Relaxed surfaces of AgLu7Ge4O20 (P1)

Miller indices refer to the conventional cell with roughly a = 8.1 Å, b = 6.8 Å, c = 10.2 Å, alpha = 90.0°, beta = 118.6°, gamma = 65.3°. A slab's termination, or an adsorbate's site, needn't be the most stable one. Unless it was free, the lattice is the bulk crystal's, which may come from another functional.

A (110) slab (2 Ag, 8 Ge, 14 Lu and 40 O atoms), relaxed in r2SCAN with the first 26 atoms held:
64
Lattice="8.0146 0 0 3.1854 8.9008 0 0 0 26.3431" pbc="T T F"
O 8.712 6.332 10.83
O 2.225 0.087 10.905
O 6.581 3.071 11.449
Lu 6.835 7.339 11.434
Ge 3.778 8.758 11.528
Lu 2.554 5.594 11.706
Lu 2.583 2.18 11.824
O 4.592 0.95 12.122
O 3.961 3.948 12.159
O 3.91 7.179 12.206
O 0.668 1.259 12.573
Ge 5.631 3.977 12.587
O 6.407 5.523 12.728
O 7.301 7.636 13.615
Ge 4.924 0.267 13.718
O 1.707 3.271 13.657
O 2.18 6.064 13.904
O 6.642 0.286 14.045
O 5.98 3.383 14.219
Lu 7.902 2.154 14.445
Ag 3.269 7.822 14.65
Ge 1.944 4.576 14.8
O 4.034 1.209 14.884
Lu 6.687 5.851 14.902
O 8.346 4.47 15.547
O 4.85 6.909 15.493
O 10.262 8.663 7.581
O 4.435 4.751 7.806
O 5.176 7.694 8.004
O 1.528 1.636 8.073
O 8.962 5.079 8.267
Ge 7.941 0.989 8.374
Lu 2.668 3.836 8.588
Ag 3.032 0.41 8.687
Ge 4.836 6.142 8.758
O 7.055 2.429 8.853
Lu 9.421 7.083 8.852
O 7.806 8.43 9.544
O 3.743 2.133 9.561
O 3.238 6.1 9.654
Lu 7.738 4.343 9.878
O 6.1 5.824 9.949
O 7.487 0.105 10.161
Lu 5.627 1.468 10.257
O 1.715 3.716 10.611
O 0.867 0.574 15.609
Lu 4.938 2.815 16.042
O 3.01 4.173 16.168
O 7.5 7.338 16.43
Lu 6.013 8.882 16.501
O 6.878 2.169 16.579
O 5.77 4.784 16.762
O 10.368 7.159 16.879
O 3.59 1.83 17.494
Lu 4.145 6.119 17.477
Lu 7.775 0.443 17.629
Lu 7.616 4.099 17.562
Ge 8.774 7.233 17.685
Ge 2.661 3.21 18.001
O 4.706 8.136 18.024
O 1.046 2.606 18.197
O 8.437 5.749 18.5
O 9.079 8.76 18.454
O 3.447 4.485 18.793

A (10-2) slab (3 Ag, 12 Ge, 21 Lu and 60 O atoms), relaxed in r2SCAN with the first 42 atoms held:
96
Lattice="6.8273 0 0 -0.1021 12.6268 0 0 0 29.864" pbc="T T F"
O 3.346 0.922 11.923
O 6.725 7.162 11.865
O 1.058 4.486 12.211
O 2.207 10.768 12.323
O 4.303 5.974 12.581
O 5.628 12.266 12.615
O 6.66 9.536 12.679
O 3.417 3.167 12.926
Lu 5.134 1.773 13.064
Lu 4.986 8.079 13.071
O 0.593 2.056 13.53
Ge 3.965 4.653 13.635
O 2.559 8.387 13.631
Ge 6.086 10.897 13.618
Ag 2.425 10.322 14.348
Lu 0.775 4.161 14.402
O 4.796 9.974 14.385
O 5.382 4.008 14.479
O 2.765 5.089 14.813
O 0.447 6.259 15.036
O 0.149 11.418 14.998
O 2.621 12.422 14.968
O 5.305 1.184 15.232
Lu 0.74 0.851 15.343
O 4.67 7.334 15.302
Lu 2.463 7.164 15.419
Ge 3.941 0.405 16.072
O 2.698 9.418 16.124
O 0.518 3.016 16.194
Ge 6.082 6.767 16.202
Lu 5.039 3.352 16.648
Lu 5.024 9.751 16.606
O 3.329 1.861 16.825
O 6.675 8.249 16.884
O 4.387 11.812 17.171
O 5.638 5.468 17.283
O 0.907 0.674 17.541
O 3.264 4.236 17.639
O 2.232 6.965 17.576
O -0.082 10.494 17.886
Lu 1.59 2.779 18.031
Lu 1.635 9.1 18.024
O 2.682 2.255 7.366
O 0.542 8.617 7.525
O 1.844 5.127 7.598
O 1.304 11.523 7.674
Lu 1.881 7.118 8.183
Lu 1.369 0.891 8.264
Ge 2.539 3.709 8.288
Ge 0.736 10.081 8.435
O 3.895 7.502 8.613
O 6.112 1.361 8.664
Ag 6.038 3.257 9.329
O 3.923 4.162 9.295
O 6.127 10.5 9.39
O 1.38 3.004 9.543
Lu 4.176 9.456 9.479
O 1.946 9.448 9.632
O 6.161 5.212 9.977
O 3.846 11.579 10.084
Lu 4.168 6.171 10.305
O 1.928 6.494 10.316
O 1.337 0.151 10.398
Lu 5.801 12.571 10.413
Ge 0.552 5.723 11.137
O 6.191 1.974 11.247
O 3.982 8.355 11.224
Ge 2.646 12.074 11.242
Lu 1.601 2.345 11.687
Lu 1.602 8.684 11.69
O 6.009 2.959 18.528
O 3.974 9.394 18.472
Ge 2.75 5.628 18.552
Ge 0.458 11.988 18.606
O 1.38 4.775 19.305
Ag 5.811 5.034 19.323
O 1.903 11.309 19.389
Lu 4.125 11.552 19.397
O 3.891 6.12 19.764
O 6.087 12.467 19.782
O 1.926 8.452 20.123
O 1.2 2.06 20.167
O 3.856 1.008 20.32
Lu 5.831 1.972 20.321
Lu 4.163 8.309 20.26
O 6.121 7.469 20.445
O 6.047 4.064 21.067
O 3.9 10.28 21.112
Ge 2.447 1.459 21.325
Ge 0.749 7.801 21.348
Lu 1.347 4.42 21.421
Lu 1.885 10.684 21.542
O 1.462 6.376 22.026
O 1.863 0.059 22.139
O 2.7 2.959 22.163
O 0.646 9.212 22.355

A (10-1) slab (4 Ag, 16 Ge, 28 Lu and 80 O atoms), relaxed in r2SCAN with the first 60 atoms held:
128
Lattice="3.3291 8.8481 0 -10.3255 8.8481 0 0 0 29.9962" pbc="T T F"
O -7.459 6.605 12.122
O -0.632 6.605 12.122
Lu -5.132 7.152 12.334
Lu 1.695 7.152 12.334
O 1.341 4.419 12.61
O -2.157 13.267 12.61
Ge -9.69 10.113 12.733
Ge -2.862 10.113 12.733
Lu -0.866 4.344 12.802
Lu -4.364 13.193 12.802
O -2.882 3.38 12.992
O -3.411 8.485 12.978
O -6.381 12.228 12.992
O -6.909 17.333 12.978
O -3.481 6.064 13.407
O -6.979 14.912 13.407
O -0.564 2.286 13.464
O -4.062 11.134 13.464
Lu -6.052 10.135 13.643
Lu 0.775 10.135 13.643
Ge -4.074 4.454 13.673
Ge -7.572 13.302 13.673
O -8.273 10.052 13.794
O -1.445 10.052 13.794
Lu -8.521 7.407 13.874
Lu -1.694 7.407 13.874
O -6.234 7.903 14.102
O 0.593 7.903 14.102
O -1.097 5.389 14.699
O -4.595 14.237 14.699
O -4.518 3.984 15.297
O -8.016 12.833 15.297
O -6.309 10.191 15.769
O 0.518 10.191 15.769
O -8.35 8.135 15.999
O -1.523 8.135 15.999
Lu -8.615 10.725 15.957
Lu -1.788 10.725 15.957
O -0.065 3.164 16.282
Ge -0.639 4.818 16.297
Lu -6.087 7.922 16.278
Lu 0.74 7.922 16.278
O -3.564 12.012 16.282
Ge -4.137 13.666 16.297
O -4.104 6.837 16.56
O -7.602 15.685 16.56
O -0.001 0.742 16.94
O -3.499 9.59 16.94
O -6.576 6.023 17.147
O 0.252 6.023 17.147
Ge -2.886 7.962 17.132
Ge -6.384 16.81 17.132
Ag -4.301 4.751 17.224
Ag -7.799 13.599 17.224
Lu -1.739 2.177 17.424
Lu -5.237 11.026 17.424
O -1.929 4.484 17.45
O -5.427 13.332 17.45
O -7.665 11.595 17.715
O -0.837 11.595 17.715
O -3.645 7.677 7.966
O -7.33 16.716 8.068
O -2.978 11.607 8.633
O -6.15 14.087 8.648
O 0.294 2.948 8.701
Lu -5.05 12.3 9.009
Lu -1.846 3.426 9.091
O -3.522 4.945 9.148
O -7.698 8.934 9.073
Lu -9.877 9.607 9.097
O -5.095 10.082 9.119
O 1.647 10.067 9.08
Ge -4.146 6.605 9.216
Lu -3.071 9.424 9.22
Ge -7.107 15.422 9.176
O -0.928 8.577 9.498
O -5.774 6.161 9.912
O -7.03 11.596 9.938
Ge -6.559 9.889 10.037
Ag -1.047 6.563 10.136
Ge 0.294 9.678 10.127
O 1.865 6.031 10.213
Ag -7.641 7.075 10.185
O -0.177 11.373 10.185
Lu -2.029 12.591 10.253
Lu -8.882 12.658 10.277
O -6.224 16.418 10.451
O -0.82 4.502 10.592
O -3.638 7.574 10.604
O -4.176 12.893 10.726
O -2.526 10.498 11.095
O -9.447 10.608 11.088
O 0.953 9.115 11.644
O -6.162 9.207 11.605
O -6.205 9.061 18.204
O 0.622 9.057 18.2
O -2.464 7.623 18.769
O -5.965 16.471 18.769
O -4.171 5.016 19.198
O -7.668 13.863 19.197
O 0.185 1.951 19.387
O -3.311 10.798 19.391
Lu -2.012 5.574 19.559
Lu -5.508 14.421 19.555
Ge -6.631 8.443 19.779
Ge 0.196 8.441 19.777
Lu -8.073 11.626 19.799
Lu -1.247 11.627 19.799
O -0.245 6.739 20.048
O -7.073 6.741 20.05
O -2.098 3.383 20.286
O -5.596 12.231 20.288
O -7.77 9.567 20.5
O -0.941 9.566 20.497
O -5.119 8.207 20.619
O 1.708 8.206 20.616
Lu -9.882 8.699 20.706
Lu -3.055 8.701 20.706
Ge -0.536 2.734 20.84
Lu -5.141 6.006 20.805
Lu 1.688 6.005 20.805
Ge -4.034 11.582 20.842
O 0.755 4.013 21
O -2.744 12.862 21.001
O -3.106 6.523 21.179
O -6.604 15.37 21.178
O -0.255 1.487 21.986
O -3.752 10.337 21.989

A (011) slab (2 Ag, 8 Ge, 14 Lu and 40 O atoms), relaxed in r2SCAN with the first 23 atoms held:
64
Lattice="8.0295 0 0 0.3489 9.4472 0 0 0 26.1915" pbc="T T F"
Lu 1.85 0.155 11.223
Lu 6.071 4.841 11.306
O 0.1 1.378 11.376
O 2.036 5.305 11.802
Ge 1.147 6.78 11.842
Lu 1.098 3.389 12.025
O 7.458 6.47 12.038
O 5.592 9.05 11.992
Lu 6.377 1.405 12.607
O 1.71 8.106 12.836
O 7.15 3.532 12.934
O 2.454 0.865 13.333
O 5.141 5.252 13.258
Lu 6.093 7.417 13.446
O 2.411 3.657 13.867
Ag 3.331 5.646 14.04
O 7.218 9.197 14.024
O 4.93 2.258 14.078
Ge 3.211 2.145 14.254
O 4.222 7.444 14.542
Lu 6.213 3.881 14.909
Lu 2.44 8.659 14.855
O 1.692 6.502 15.006
O 7.599 3.207 7.818
O 2.417 7.609 7.76
Lu 2.791 0.213 7.974
O 7.615 6.209 8.222
O 3.993 1.927 8.316
Ag 0.473 8.021 8.423
Ge 0.281 4.604 8.569
O 1.996 4.672 8.623
O 0.938 0.462 8.824
O 6.743 9.049 9.235
Lu 7.252 1.791 9.36
Lu 3.137 6.186 9.437
O 3.9 9.025 9.803
Ge 4.006 2.717 9.858
O 4.385 4.419 9.949
O 7.833 4.036 10.27
Ge 5.493 8.457 10.336
O 5.163 6.75 10.444
O 1.674 7.541 10.369
O 5.533 2.221 10.72
O 2.631 2.251 10.853
O 6.861 6.57 15.349
Ge 6.902 0.273 15.711
O 7.157 1.992 15.81
O 2.743 1.571 15.862
O 8.047 4.303 16.081
O 4.651 4.819 16.063
Ge 0.373 6.002 16.109
O 0.813 9.181 16.269
Lu 5.056 6.976 16.685
O 5.929 9.161 16.73
Lu 1.057 2.556 16.972
O 3.364 8.33 17.004
Lu 3.883 0.985 17.577
O 2.336 4.042 17.596
Ge 4.042 4.34 17.707
O 0.448 6.748 17.665
O 4.787 2.791 18.061
Lu 1.627 8.446 18.067
O 1.867 1.036 18.402
O 4.519 5.867 18.424
